Relaxed structures: amorphous SiO2/HfO2 with an oxide layer of 50% B and 50% Eu

Each slab has the added oxide between SiO2 below and HfO2 above. Learned potentials melted, quenched and relaxed it. DFT then relaxed only its middle, for up to 12 steps.

A slab (B4Eu4Hf24O108Si24), relaxed in r2SCAN:
164
Lattice="10.5 0 0 0 10.5 0 0 0 29" pbc="T T F"
O 0.076 7.246 5.205
O 2.615 6.814 5.381
O 7.717 6.801 5.734
O 3.907 4.44 5.786
O 1.752 9.341 5.847
O 5.443 2.107 5.872
O 6.523 4.466 5.923
O 3.986 0.092 6.031
O 5.176 6.732 6.023
Si 1.427 7.761 5.957
Si 9.23 7.217 6.134
Si 3.738 6.014 6.214
O 6.92 10.473 6.217
Si 5.208 3.607 6.349
O 9.103 8.836 6.32
Si 6.545 5.991 6.49
Si 5.449 0.635 6.551
Si 2.524 10.424 6.779
O 1.488 1.186 7.005
Si 8.323 10.082 6.988
O 9.348 0.839 7.19
O 10.342 3.313 7.219
O 9.539 5.99 7.178
O 1.266 7.563 7.573
Si 0.108 1.765 7.699
O 3.376 6.123 7.798
O 5.057 3.62 7.965
Si 10.142 4.735 7.999
O 6.45 5.825 8.141
O 5.37 0.556 8.17
O 2.964 9.984 8.297
O 7.96 9.428 8.414
O 1.083 5.178 8.61
Si 2.001 6.512 8.57
Si 5.653 4.68 9.028
O 9.04 4.61 9.125
Si 4.172 0.146 9.176
O 0.051 1.867 9.324
Si 7.046 9.385 9.829
O 6.752 3.771 9.867
O 5.361 9.584 9.913
O 2.083 6.984 10.095
O 3.406 1.045 10.228
O 4.706 5.309 10.175
Si 8.172 4.318 10.402
O 7.513 7.909 10.388
Si 10.442 2.268 10.899
O 7.733 10.435 10.873
O 9.174 3.336 11.273
O 1.482 2.555 11.36
O 7.763 5.537 11.413
Si 2.981 1.953 11.505
O 4.01 3.161 11.454
Si 1.551 6.294 11.506
Si 4.194 4.739 11.618
O 0.194 5.486 11.553
O 9.962 1.088 11.813
Si 7.493 7.149 11.814
O 9.823 9.175 12.002
O 2.839 5.455 12.058
Si 8.821 10.487 12.095
O 6.04 7.693 12.382
O 1.411 7.49 12.568
O 3.372 1.065 12.835
O 5.257 4.862 12.817
O 1.735 9.947 12.826
Si 0.579 8.798 12.942
O 8.535 7.231 13.04
B 3.038 10.218 13
Eu 9.362 5.034 13.306
O 4.019 9.303 13.332
O 8.108 0.312 13.483
Si 5.294 8.352 13.663
O 0.525 3.874 14.151
Si 5.581 5.463 14.27
O 4.73 6.934 14.358
O 7.136 5.569 14.474
O 0.081 8.6 14.458
O 6.278 8.982 14.759
B 1.274 4.254 15.151
Eu 7.166 0.535 15.445
Eu 8.212 7.535 15.351
O 1.571 0.534 15.56
O 4.873 4.748 15.552
O 1.247 5.649 15.645
O 5.11 1.833 15.722
O 9.372 5.612 15.717
O 2.166 3.478 15.877
Hf 3.12 1.621 16.029
Eu 3.272 6.511 16.062
O 8.856 9.587 16.134
Hf 0.545 9.475 16.186
B 0.001 6.043 16.449
O 2.436 8.617 16.364
O 7.696 2.752 16.477
Hf 5.888 3.449 16.884
O 10.427 7.422 16.97
B 3.338 9.05 17.334
O 3.495 10.409 17.53
O 7.298 7.689 17.575
O 7.086 4.919 17.733
O 0.116 5.204 17.739
O 7.068 0.121 17.772
O 3.298 2.438 17.799
O 0.134 2.666 17.753
O 3.258 5.288 17.848
Hf 8.894 3.849 17.856
O 4.035 8.001 17.915
O 10.416 10.24 17.971
Hf 1.795 3.829 18.219
Hf 8.521 9.295 18.159
O 5.71 2.675 18.676
Hf 7.184 6.399 19.134
O 8.63 2.476 19.226
Hf 0.025 1.276 19.31
Hf 0.082 6.695 19.302
O 1.709 7.726 19.259
Hf 3.372 1.071 19.36
Hf 6.91 1.283 19.369
Hf 3.378 6.613 19.352
O 8.901 7.776 19.497
O 8.816 5.196 19.64
O 1.746 2.499 19.688
O 5.3 5.904 19.727
O 1.767 0.042 19.831
O 8.707 0.041 19.837
O 1.719 5.225 19.817
O 5.18 0.226 19.871
O 7.003 1.248 21.448
O 3.497 1.252 21.45
O 0.009 6.5 21.431
O 3.492 6.5 21.432
O 7.002 6.494 21.429
O 0.006 1.253 21.45
O 0.004 3.97 21.643
O 3.504 3.971 21.643
O 7.004 3.966 21.634
O 0.007 9.225 21.633
O 3.502 9.225 21.633
O 7.004 9.221 21.626
Hf 1.754 5.088 21.922
Hf 5.255 5.082 21.917
Hf 8.754 5.081 21.917
Hf 1.754 10.344 21.93
Hf 5.255 10.338 21.925
Hf 8.756 10.338 21.926
Hf 0.004 2.501 23.037
Hf 3.504 2.501 23.037
Hf 7.004 2.499 23.033
Hf 0.006 7.748 23.017
Hf 3.502 7.75 23.018
Hf 7.005 7.747 23.012
O 1.753 1.206 23.413
O 5.254 1.203 23.403
O 8.754 1.201 23.405
O 1.753 6.455 23.396
O 5.252 6.454 23.383
O 8.755 6.451 23.385
O 1.754 8.898 23.449
O 5.256 8.894 23.445
O 8.753 8.891 23.443
O 5.257 3.647 23.455
O 8.751 3.646 23.454
O 1.754 3.65 23.456

A slab (B4Eu4Hf24O108Si24), relaxed in r2SCAN:
164
Lattice="10.5 0 0 0 10.5 0 0 0 29" pbc="T T F"
O 3.533 9.895 5.23
O 1.272 0.677 5.319
O 3.287 2.171 5.286
O 3.229 7.18 5.579
O 9.991 2.781 5.673
Si 2.821 0.724 5.833
O 2.45 4.68 5.796
O 9.232 0.253 6.022
O 5.011 3.895 5.973
Si 0.002 1.269 6.08
O 7.404 2.807 6.129
Si 3.462 3.5 6.192
Si 3.416 8.642 6.26
Si 2.376 6.126 6.491
Si 8.826 3.444 6.601
O 8.62 5.064 6.699
O 0.836 6.633 6.653
Si 6.089 3.212 6.977
O 1.993 8.897 7.056
O 7.237 9.408 7.147
O 4.726 8.61 7.194
Si 8.752 9.887 7.321
O 3.221 0.674 7.439
O 6.768 6.92 7.393
O 9.786 8.64 7.494
O 0.48 1.343 7.639
Si 0.744 7.982 7.583
O 5.498 1.942 7.799
O 3.233 3.182 7.792
Si 7.53 5.58 7.815
Si 6.188 8.374 7.811
O 6.457 4.384 8.028
O 3.021 6.167 8.005
O 9.069 2.975 8.143
Si 3.953 1.817 8.341
O 8.807 0.345 8.641
Si 9.789 1.639 8.7
O 1.152 7.653 9.115
O 8.273 5.641 9.275
Si 2.591 6.959 9.409
O 6.166 8.559 9.407
O 3.681 1.553 9.889
O 3.693 8.035 9.953
O 10.495 1.658 10.125
O 2.317 5.939 10.614
Si 5.092 8.563 10.614
Si 7.994 4.978 10.741
O 8.192 3.332 10.875
O 6.362 5.151 11.007
O 2.831 3.552 11.301
O 5.115 9.999 11.336
Si 3.206 1.999 11.382
Si 0.295 0.971 11.536
Si 2.736 5.036 11.849
O 5.566 7.555 11.781
O 0.145 9.898 11.824
O 1.841 1.284 11.899
O 8.829 5.673 11.906
O 7.022 1.242 12.088
Si 5.64 6 12.148
Si 8.134 2.424 12.224
O 4.429 1.727 12.382
Si 5.58 0.572 12.484
O 9.646 1.681 12.486
O 4.147 5.498 12.482
B 0.564 9.377 13.049
O 1.702 5.227 13.108
O 1.648 8.626 13.198
O 6.478 5.821 13.541
O 8.075 3.217 13.608
Eu 8.802 5.402 14.043
O 5.613 10.437 13.964
O 10.272 9.765 14.192
O 2.419 2.998 14.288
Si 1.49 4.318 14.478
O 10.446 3.932 14.669
O 10.172 7.123 14.764
Eu 2.371 7.343 14.767
Eu 9.627 1.785 14.897
B 6.073 6.004 14.861
O 4.902 6.674 15.086
B 2.438 1.944 15.182
O 3.497 1.135 15.28
Si 10.119 8.6 15.42
O 1.997 5.291 15.66
O 6.995 5.592 15.767
Hf 4.843 10.294 15.794
O 1.347 1.785 16.036
O 7.957 1.815 16.114
O 3.825 8.519 16.072
O 6.124 8.559 16.099
B 5.021 7.605 16.242
O 1.064 8.673 16.258
O 8.863 9.014 16.291
O 5.915 0.369 17.389
O 5.215 6.796 17.442
Hf 7.309 8.988 17.659
O 3.358 0.065 17.778
O 3.373 3.394 17.799
O 5.94 3.557 17.762
Hf 7.308 2.002 17.917
O 8.416 3.862 17.872
Eu 1.954 5.12 17.939
Hf 6.896 5.341 17.874
Hf 2.143 1.815 18.027
O 8.024 7.092 18.001
O 8.308 0.161 18.14
O 2.728 7.198 18.106
Hf 1.939 9.022 18.102
O 0.867 0.355 18.56
O 0.771 3.133 18.575
O 0.124 5.618 19.007
O 0.252 8.561 19.109
O 5.68 8.832 19.117
Hf 4.374 7.094 19.327
Hf 4.684 0.098 19.374
Hf 4.641 3.558 19.374
Hf 9.629 3.823 19.426
O 5.66 5.43 19.474
Hf 9.399 7.092 19.474
Hf 9.673 10.447 19.491
O 5.791 1.788 19.563
O 3.195 1.801 19.849
O 8.739 1.933 19.798
O 3.212 5.282 19.864
O 8.377 8.88 19.937
O 3.189 8.962 19.873
O 8.303 5.369 19.971
O 4.365 0.119 21.522
O 9.616 0.109 21.536
O 4.365 3.616 21.523
O 9.618 3.611 21.539
O 4.367 7.118 21.519
O 9.618 7.113 21.539
O 1.838 0.113 21.717
O 7.09 0.122 21.729
O 1.84 3.616 21.721
O 7.092 3.619 21.727
O 1.837 7.116 21.716
O 7.094 7.121 21.728
Hf 2.957 1.865 22.003
Hf 8.208 1.869 22.023
Hf 2.956 5.368 22.003
Hf 8.209 5.369 22.023
Hf 2.956 8.866 22.001
Hf 8.208 8.871 22.022
Hf 0.376 0.111 23.116
Hf 5.617 0.121 23.111
Hf 0.377 3.612 23.118
Hf 5.618 3.62 23.11
Hf 0.376 7.114 23.118
Hf 5.618 7.12 23.108
O 1.527 1.862 23.535
O 4.327 1.872 23.479
O 6.768 1.872 23.545
O 9.585 1.863 23.492
O 1.524 5.367 23.535
O 4.325 5.373 23.477
O 6.765 5.371 23.54
O 9.581 5.361 23.496
O 1.525 8.861 23.535
O 4.325 8.87 23.475
O 6.765 8.872 23.541
O 9.581 8.869 23.495

A slab (B4Eu4Hf24O108Si24), relaxed in r2SCAN:
164
Lattice="10.5 0 0 0 10.5 0 0 0 29" pbc="T T F"
O 6.418 1.572 5.272
O 6.151 4.342 5.298
O 4.098 6.416 5.274
O 1.29 6.825 5.318
O 8.534 3.008 5.445
O 9.166 7.465 5.418
O 7.341 9.453 5.579
O 0.769 2.7 5.844
Si 6.956 3.012 5.842
O 6.619 6.899 5.85
O 4.811 10.078 5.838
O 10.021 4.987 5.907
Si 5.498 5.743 5.906
Si 6.309 0.128 6.032
Si 10.364 6.546 6.048
Si 2.75 7.057 6.013
Si 7.791 7.989 6.132
O 2.774 8.665 6.244
O 2.642 0.963 6.303
Si 9.867 3.431 6.253
Si 3.431 10.082 6.666
Si 2.055 2.389 6.801
O 3.116 3.634 6.821
O 5.06 5.32 7.412
O 2.64 6.227 7.406
O 6.863 2.955 7.475
O 6.517 0.387 7.617
O 10.346 6.828 7.659
O 8.091 8.083 7.74
O 9.66 3.035 7.828
Si 3.524 4.917 7.765
O 3.594 10.123 8.273
O 1.585 2.335 8.359
Si 6.589 1.735 8.502
Si 9.029 7.041 8.579
O 8.13 5.674 8.753
Si 0.158 2.558 8.978
O 5.226 1.998 9.319
O 3.364 4.613 9.324
O 10.227 1.113 9.502
O 7.688 1.367 9.656
Si 3.036 9.794 9.814
O 9.681 7.737 9.87
O 1.4 9.399 10.038
O 0.132 3.646 10.169
O 5.834 4.877 10.194
Si 7.328 5.518 10.239
Si 8.988 0.948 10.516
O 3.912 8.628 10.455
O 3.308 0.711 10.609
Si 4.286 4.618 10.659
Si 0.012 8.853 10.728
Si 4.572 1.711 10.786
O 7.178 6.934 11.012
O 8.267 4.498 11.101
O 9.284 9.949 11.085
O 4.109 3.164 11.351
Si 9.589 3.624 11.412
O 3.749 5.784 11.65
O 9.149 2.074 11.697
O 5.717 1.146 11.799
Eu 5.132 7.656 11.958
O 0.232 8.05 12.12
O 10.419 4.355 12.601
Eu 1.761 6.446 12.611
Eu 8.38 7.624 13.02
O 6.38 9.334 12.954
Si 5.754 0.308 13.201
O 3.264 8.144 13.438
O 4.115 0.184 13.508
O 6.474 6.46 13.703
B 9.586 4.645 13.751
O 9.392 5.936 13.993
Si 3.147 9.575 14.205
O 9.021 3.533 14.326
O 6.586 1.165 14.378
O 1.869 5.519 14.456
O 1.598 9.84 14.69
O 9.091 8.697 14.772
O 4.687 4.969 15.091
Si 6.052 5.828 15.11
Hf 8.023 2.196 15.341
O 9.498 0.961 15.486
O 3.913 9.656 15.717
Hf 10.296 9.726 15.657
O 7.178 4.728 15.779
Hf 3.013 5.596 15.934
O 5.845 7.033 16.202
O 2.51 7.464 16.448
B 7.944 4.921 16.892
Si 3.142 8.841 16.856
O 1.883 4.559 17.141
O 9.049 4.225 17.249
O 7.394 1.868 17.286
Eu 5.802 0.372 17.723
O 9.806 9.511 17.767
O 2.079 9.671 17.799
O 7.478 5.835 17.853
O 6.976 8.992 17.888
O 4.31 5.809 18.032
O 4.333 8.768 18.004
O 1.82 2 18.08
Hf 5.884 7.248 18.142
O 9.894 2.024 18.195
Hf 0.487 3.783 18.208
O 4.853 2.428 18.487
Hf 0.541 0.436 18.6
O 10.487 5.854 18.684
B 5.478 3.39 19.245
Hf 8.243 2.127 19.295
B 0.444 6.952 19.343
O 6.801 3.644 19.418
Hf 8.3 9.211 19.381
O 7.193 0.44 19.529
O 1.75 7.299 19.489
Hf 3.055 2.132 19.599
Hf 3.146 5.659 19.563
Hf 8.552 5.687 19.557
O 1.938 3.963 19.741
Hf 3.144 9.22 19.677
O 7.321 7.345 19.759
O 4.37 0.303 19.897
O 9.479 3.869 20.012
O 9.856 7.542 20.013
O 9.645 0.315 20.07
O 1.883 0.361 20.078
O 4.506 4.002 20.079
O 4.324 7.406 20.099
O 3.219 2.154 21.697
O 8.469 2.154 21.7
O 3.219 5.656 21.697
O 8.469 5.655 21.699
O 3.22 9.154 21.697
O 8.469 9.153 21.699
O 0.496 2.151 21.899
O 5.748 2.154 21.895
O 0.497 5.651 21.898
O 5.748 5.653 21.894
O 0.497 9.152 21.896
O 5.747 9.154 21.894
Hf 4.636 0.405 22.181
Hf 9.886 0.4 22.184
Hf 4.636 3.904 22.18
Hf 9.884 3.901 22.185
Hf 4.635 7.403 22.18
Hf 9.884 7.401 22.185
Hf 1.972 2.151 23.284
Hf 7.221 2.152 23.285
Hf 1.972 5.65 23.284
Hf 7.222 5.652 23.285
Hf 1.973 9.15 23.283
Hf 7.22 9.153 23.284
O 0.827 0.4 23.71
O 3.269 0.403 23.654
O 6.076 0.404 23.706
O 8.518 0.402 23.657
O 0.827 3.901 23.712
O 3.267 3.903 23.652
O 6.076 3.904 23.708
O 8.517 3.904 23.658
O 0.828 7.401 23.709
O 3.269 7.404 23.655
O 6.077 7.404 23.706
O 8.518 7.404 23.659

A slab (B4Eu4Hf24O108Si24), relaxed in r2SCAN:
164
Lattice="10.5 0 0 0 10.5 0 0 0 29" pbc="T T F"
O 2.559 4.74 5.237
O 5.259 4.156 5.306
O 4.433 6.752 5.25
O 10.474 4.151 5.574
Si 4.066 5.213 5.684
O 2.59 8.597 5.683
O 5.133 9.379 5.746
O 5.955 1.586 5.791
O 7.864 3.404 5.984
O 10.284 9.016 5.962
Si 4.122 8.143 6.09
Si 6.244 3.152 6.171
Si 1.242 4.993 6.188
O 0.971 6.608 6.22
O 7.634 10.082 6.248
Si 6.064 0.06 6.405
Si 1.165 8.214 6.391
Si 9.262 3.897 6.649
Si 8.955 9.348 6.887
O 3.843 5.244 7.283
O 9.126 5.378 7.29
O 8.441 7.936 7.461
O 5.896 3.523 7.717
O 1.379 4.453 7.74
O 4.256 7.725 7.688
O 5.434 0.229 7.905
O 9.848 2.943 7.863
O 1.408 8.662 7.924
O 6.817 6.023 8.064
Si 8.358 6.497 8.141
O 9.446 10.3 8.101
Si 3.867 6.323 8.477
Si 0.545 3.571 8.837
Si 6.134 4.733 8.778
O 2.531 6.689 9.287
Si 5.917 0.139 9.424
Si 1.966 8.214 9.373
O 7.402 0.675 9.466
O 4.863 5.5 9.482
Si 8.948 0.284 9.595
O 8.777 6.519 9.705
O 1.398 2.561 9.818
O 6.976 3.978 9.891
O 10.409 4.561 9.94
O 3.1 9.172 10.006
O 5.724 9.141 10.113
O 9.634 1.63 10.188
O 4.741 0.78 10.402
O 0.763 8.259 10.398
Si 9.51 5.568 10.799
Si 4.347 9.724 10.828
O 9.215 9.692 10.77
Si 0.55 1.746 10.976
O 1.105 0.25 11.224
Si 7.293 3.706 11.413
Si 0.187 9.361 11.421
O 7.412 2.099 11.815
O 8.514 4.67 11.757
O 10.296 6.421 11.862
O 4.283 9.555 12.424
O 0.366 2.397 12.483
O 6.054 3.731 12.539
B 6.467 2.412 12.778
O 0.304 8.962 12.945
B 0.124 6.406 13.195
O 1.497 6.263 13.406
B 4.606 8.674 13.426
O 3.699 7.665 13.627
O 6.301 1.726 13.939
Si 10.452 2.24 14.065
O 9.709 6.349 14.179
O 5.724 8.841 14.189
O 8.838 2.554 14.283
Si 2.683 6.658 14.396
Eu 1.645 9.637 14.576
O 0.197 0.841 14.787
O 0.607 3.469 14.948
Si 7.405 2.208 15.031
O 3.304 5.278 14.973
O 5.984 6.434 15.284
O 7.099 3.675 15.6
Eu 9.105 4.836 15.575
O 2.132 7.509 15.638
Si 5.945 7.977 15.567
O 3.564 10.309 15.551
Eu 5.233 4.608 16.147
Hf 1.956 4.333 16.212
O 0.354 9.019 16.185
O 7.453 1.199 16.272
O 3.58 3.048 16.292
O 7.285 8.37 16.396
Eu 8.96 9.888 16.447
B 4.293 9.878 16.545
O 4.683 8.461 16.597
O 0.394 5.528 16.687
Hf 0.759 7.424 17.283
O 4.717 0.145 17.648
O 8.365 5.525 17.622
O 2.664 5.794 17.806
O 9.274 3.211 17.939
O 2.026 0.81 18.02
Hf 3.678 2.101 18.04
O 5.681 2.928 18.009
O 1.77 3.307 17.957
O 9.236 0.737 18.109
O 5.532 5.828 18.076
O 9.402 8.065 18.052
Hf 7.597 2.059 18.278
Hf 7.636 7.216 18.255
O 2.095 8.341 18.429
Hf 0.315 1.912 18.607
Hf 4.024 7.321 18.574
O 6.035 8.302 18.884
O 3.779 3.523 19.526
Hf 2.011 4.726 19.549
Hf 9.166 4.698 19.472
Hf 5.604 4.463 19.574
Hf 2.225 10.023 19.592
Hf 5.476 10.042 19.604
O 7.023 0.818 19.737
O 7.444 3.55 19.72
O 0.385 5.996 19.765
O 0.326 3.452 19.947
O 3.873 8.802 19.946
O 3.841 0.846 19.96
O 7.558 6.147 19.999
O 0.582 0.649 20.091
O 3.858 6.016 20.068
O 2.129 4.864 21.658
O 5.63 4.864 21.658
O 9.131 4.863 21.657
O 2.13 10.113 21.66
O 5.629 10.113 21.66
O 9.132 10.113 21.66
O 2.129 7.39 21.85
O 2.13 2.138 21.852
O 5.63 2.139 21.854
O 9.128 2.139 21.852
O 5.63 7.39 21.853
O 9.129 7.389 21.852
Hf 0.378 1.024 22.141
Hf 3.879 1.024 22.143
Hf 7.379 1.024 22.143
Hf 0.379 6.274 22.14
Hf 3.879 6.275 22.14
Hf 7.379 6.275 22.141
Hf 2.13 3.61 23.241
Hf 5.63 3.61 23.241
Hf 9.129 3.611 23.241
Hf 2.13 8.86 23.242
Hf 5.63 8.86 23.243
Hf 9.131 8.86 23.243
O 0.378 4.904 23.615
O 3.879 4.904 23.615
O 7.381 4.903 23.614
O 0.38 10.154 23.617
O 3.879 10.154 23.618
O 7.379 10.153 23.617
O 0.379 2.463 23.664
O 3.88 2.463 23.667
O 7.379 2.462 23.67
O 0.38 7.712 23.666
O 3.879 7.712 23.666
O 7.38 7.712 23.668

A slab (B4Eu4Hf24O108Si24), relaxed in r2SCAN:
164
Lattice="10.5 0 0 0 10.5 0 0 0 29" pbc="T T F"
O 8.712 0.802 5.328
O 0.924 1.578 5.442
O 3.571 0.845 5.495
O 3.072 6.178 5.483
O 9.361 3.34 5.57
O 2.744 3.464 5.583
O 6.132 10.405 5.726
O 8.337 8.736 5.769
Si 9.87 1.815 5.907
O 0.664 5.128 5.891
Si 2.43 1.911 6.012
O 8.807 6.131 5.979
O 4.128 8.732 5.953
Si 2.249 4.91 6.132
Si 7.721 10.218 6.071
Si 9.651 4.77 6.313
Si 4.583 10.281 6.253
Si 3.612 7.319 6.54
Si 8.448 7.494 6.809
O 4.711 6.505 7.418
O 9.931 1.533 7.511
O 7.008 7.413 7.503
O 2.352 7.602 7.549
O 2.51 1.845 7.639
O 7.852 10.403 7.684
O 2.392 4.998 7.757
O 4.439 0.126 7.856
O 9.295 4.494 7.886
O 9.434 7.773 8.087
O 7.606 2.42 8.18
O 6.715 4.896 8.268
Si 6.062 6.389 8.278
Si 8.604 1.15 8.365
Si 7.96 3.932 8.638
Si 2.115 6.365 8.588
Si 3.667 1.329 8.657
O 4.771 2.489 9.033
O 0.699 6.573 9.34
Si 10.257 7.882 9.489
O 5.7 6.969 9.714
O 2.934 0.422 9.808
O 0.732 9.189 9.85
O 8.802 0.762 9.896
O 3.107 6.248 9.875
O 8.305 4.051 10.219
Si 5.098 2.88 10.639
Si 1.617 10.407 10.573
O 0.681 1.212 10.716
O 5.233 4.5 10.658
O 9.197 7.672 10.716
Si 5.612 6.013 11.001
O 6.569 2.439 11.244
Si 9.666 0.975 11.254
Si 2.984 6.384 11.47
O 4 2.247 11.592
Si 7.92 3.269 11.591
O 7.091 6.211 11.558
Si 8.088 7.425 11.847
O 2.212 7.709 11.854
O 9.121 2.29 12
O 4.505 6.537 12.049
O 2.248 5.155 12.18
O 2.11 10.103 12.17
O 7.287 8.767 12.257
O 9.66 10.256 12.265
O 7.826 4.237 12.911
Si 1.951 8.71 13.08
O 10.359 4.769 13.212
O 5.474 10.057 13.173
Eu 3.862 1.012 13.334
O 8.712 6.816 13.262
B 6.472 9.214 13.35
Si 1.428 4.868 13.527
Si 8.899 5.201 13.672
O 0.585 8.242 13.784
O 1.956 3.399 13.927
Eu 9.245 9.391 14.13
O 4.706 2.903 14.392
O 2.916 8.699 14.395
O 6.994 8.761 14.572
O 1.818 1.199 14.655
B 1.454 2.538 14.836
O 1.667 5.893 14.752
B 4.928 4.025 14.882
O 8.613 5.245 15.253
O 9.176 0.728 15.417
O 5.131 5.147 15.444
Eu 6.925 6.801 15.633
Hf 1.767 7.564 15.752
O 0.665 2.824 15.921
O 0.385 9.248 16.096
O 5.913 1.149 16.207
Hf 0.753 0.751 16.372
Hf 7.786 1.134 16.736
O 3.027 6.748 17.218
O 2.477 0.456 17.279
Eu 9.789 4.871 17.304
O 0.466 6.979 17.282
O 8.431 7.08 17.313
O 8.397 2.954 17.421
O 3.319 3.345 17.501
O 5.89 6.644 17.489
O 5.78 3.49 17.585
Hf 4.678 1.696 17.666
O 7.704 9.822 17.655
Hf 4.664 5.129 17.872
Hf 9.746 8.634 17.901
O 9.97 0.341 17.981
O 4.719 10.224 18.397
O 0.582 2.19 18.78
O 0.992 4.976 18.793
O 1.094 8.788 18.849
B 9.963 1.424 18.858
O 6.333 1.552 18.96
Hf 1.977 6.849 18.956
Hf 2.155 3.379 19.119
Hf 7.247 3.405 19.084
Hf 7.253 6.751 19.091
Hf 2.78 10.07 19.085
O 8.643 4.988 19.332
Hf 6.543 9.985 19.281
O 6.073 5.067 19.424
O 3.413 5.095 19.509
O 3.379 1.582 19.564
O 8.875 1.62 19.633
O 3.396 8.271 19.627
O 8.827 8.304 19.607
O 6.09 8.199 19.67
O 2.272 3.211 21.202
O 7.526 3.229 21.201
O 2.277 6.7 21.208
O 7.529 6.729 21.2
O 2.271 10.224 21.211
O 7.524 10.218 21.209
O 4.801 3.22 21.389
O 10.049 3.223 21.403
O 4.802 6.717 21.391
O 10.056 6.723 21.4
O 4.796 10.221 21.405
O 10.05 10.22 21.416
Hf 3.68 1.472 21.691
Hf 8.937 1.472 21.694
Hf 3.681 4.967 21.686
Hf 8.936 4.975 21.687
Hf 3.688 8.466 21.689
Hf 8.937 8.47 21.698
Hf 1.02 3.219 22.79
Hf 6.265 3.225 22.782
Hf 1.02 6.714 22.792
Hf 6.27 6.72 22.782
Hf 1.021 10.218 22.799
Hf 6.268 10.222 22.79
O 2.311 1.471 23.168
O 5.118 1.478 23.215
O 7.556 1.479 23.156
O 10.37 1.473 23.224
O 2.31 4.958 23.162
O 5.115 4.971 23.211
O 7.557 4.979 23.152
O 10.367 4.973 23.22
O 2.312 8.462 23.156
O 5.121 8.468 23.213
O 7.56 8.471 23.165
O 10.372 8.465 23.229

A slab (B4Eu4Hf24O108Si24), relaxed in r2SCAN:
164
Lattice="10.5 0 0 0 10.5 0 0 0 29" pbc="T T F"
O 4.519 5.859 5.119
O 4.384 8.617 5.22
O 6.736 7.377 5.258
O 4.951 3.143 5.453
O 8.844 5.83 5.596
Si 5.155 7.275 5.642
O 5.227 0.574 5.655
O 8.979 3.137 5.795
O 2.621 10.382 5.907
O 0.638 4.596 6.052
Si 4.517 4.554 6.11
Si 4.161 9.939 6.127
Si 8.043 7.101 6.192
O 8.569 0.456 6.301
Si 9.541 4.578 6.311
O 9.036 8.365 6.255
O 1.422 2.11 6.362
Si 5.426 1.963 6.47
Si 8.461 1.982 6.817
O 3.075 4.313 6.803
Si 1.598 0.597 6.943
Si 1.624 3.633 6.917
O 6.899 2.22 7.036
Si 9.264 9.726 7.091
O 0.322 10.137 7.136
O 5.689 4.797 7.217
O 5.017 7.252 7.268
O 7.51 6.721 7.69
O 4.508 1.939 7.824
O 4.37 9.854 7.766
O 9.303 4.631 7.945
Si 6.006 6.187 7.989
O 9.339 2.092 8.198
O 2.257 0.732 8.422
O 1.1 3.578 8.47
Si 3.866 0.668 8.608
O 8.564 9.489 8.558
Si 10.008 3.449 8.83
O 5.602 6.017 9.518
Si 8.891 9.169 10.132
O 4.044 0.899 10.232
O 9.44 7.64 10.322
O 9.823 3.381 10.404
O 7.322 4.186 10.428
O 1.454 5.208 10.673
Si 6.435 5.499 10.784
O 9.977 10.128 10.897
O 7.487 9.369 10.996
O 2.943 3.233 11.155
O 1.584 1.017 11.28
O 7.381 6.683 11.268
Si 3.072 1.601 11.358
Si 8.594 3.801 11.363
B 2.287 4.352 11.413
Si 9.011 6.788 11.682
O 5.374 5.081 11.918
B 1.183 5.843 11.892
Si 0.506 0.109 12.085
O 9.094 5.164 12.099
O 8.209 2.582 12.321
O 0.323 6.753 12.305
Si 7.534 9.171 12.607
O 2.164 5.07 12.682
O 3.619 1.304 12.875
O 8.75 8.034 12.868
O 1.248 9.45 12.954
O 10.213 1.087 13.151
O 7.874 0.072 13.289
Si 5.344 5.607 13.439
Si 8.652 1.504 13.48
O 6.267 8.6 13.493
O 4.203 6.753 13.657
O 6.739 6.286 13.869
Eu 3.521 8.914 14.195
Eu 0.079 7.994 14.346
O 4.739 4.491 14.426
B 6.551 7.535 14.422
Si 3.401 1.737 14.461
O 2.494 3.078 14.684
Hf 2.881 5.456 14.689
O 2.105 7.307 14.834
O 8.216 2.123 14.876
O 2.366 0.501 15.014
O 0.75 5.032 15.041
O 4.78 1.645 15.214
O 6.531 7.743 15.729
O 9.505 6.572 15.764
B 10.213 5.484 15.881
Eu 6.515 2.749 16.121
O 0.155 9.583 16.065
Si 1.198 0.353 16.16
O 0.43 1.749 16.194
Hf 1.324 3.469 16.326
O 6.901 4.898 16.319
O 3.767 9.178 16.254
O 3 4.825 16.655
O 10.176 4.574 16.992
Hf 6.748 6.457 17.288
O 1.737 0.043 17.692
O 5.085 2.652 18.083
O 8.766 8.118 18.131
Hf 3.463 9.139 18.129
O 8.364 2.557 18.175
O 1.873 3.152 18.21
O 5.099 7.941 18.221
Hf 10.434 9.162 18.185
O 1.642 7.993 18.25
Hf 3.751 4.103 18.477
O 5.368 5.431 18.532
Hf 9.385 4.13 18.784
O 8.004 5.562 18.793
O 3.765 0.264 19.307
O 10.037 0.258 19.259
O 6.796 0.342 19.535
Eu 1.665 1.474 19.632
O 3.142 5.604 19.729
O 10.417 5.713 19.705
Hf 8.388 1.413 19.823
Hf 5.253 1.577 19.797
Hf 8.703 7.096 19.846
Hf 1.583 6.806 19.892
Hf 4.942 6.871 19.86
O 10.145 2.888 20.234
O 3.541 2.894 20.259
O 6.829 7.665 20.312
O 3.323 8.112 20.276
O 10.433 8.231 20.256
O 6.883 2.8 20.418
O 1.61 6.907 21.936
O 5.103 6.902 21.94
O 8.602 6.904 21.937
O 5.106 1.649 21.962
O 8.601 1.649 21.963
O 1.614 1.651 21.961
O 1.61 4.177 22.146
O 1.613 9.434 22.134
O 5.115 9.432 22.137
O 8.61 9.432 22.135
O 5.106 4.175 22.157
O 8.606 4.174 22.152
Hf 3.357 3.059 22.448
Hf 6.855 3.061 22.45
Hf 10.359 3.063 22.444
Hf 3.362 8.315 22.416
Hf 6.861 8.314 22.419
Hf 10.361 8.317 22.415
Hf 1.613 0.393 23.538
Hf 5.113 0.393 23.541
Hf 8.611 0.393 23.54
Hf 1.609 5.655 23.525
Hf 5.106 5.655 23.532
Hf 8.607 5.655 23.527
O 3.359 1.687 23.923
O 6.855 1.689 23.924
O 10.36 1.688 23.914
O 3.355 6.947 23.894
O 6.855 6.947 23.895
O 10.357 6.947 23.886
O 3.354 4.505 23.969
O 6.858 4.508 23.967
O 10.36 4.508 23.961
O 3.364 9.743 23.953
O 6.864 9.744 23.958
O 10.362 9.745 23.953
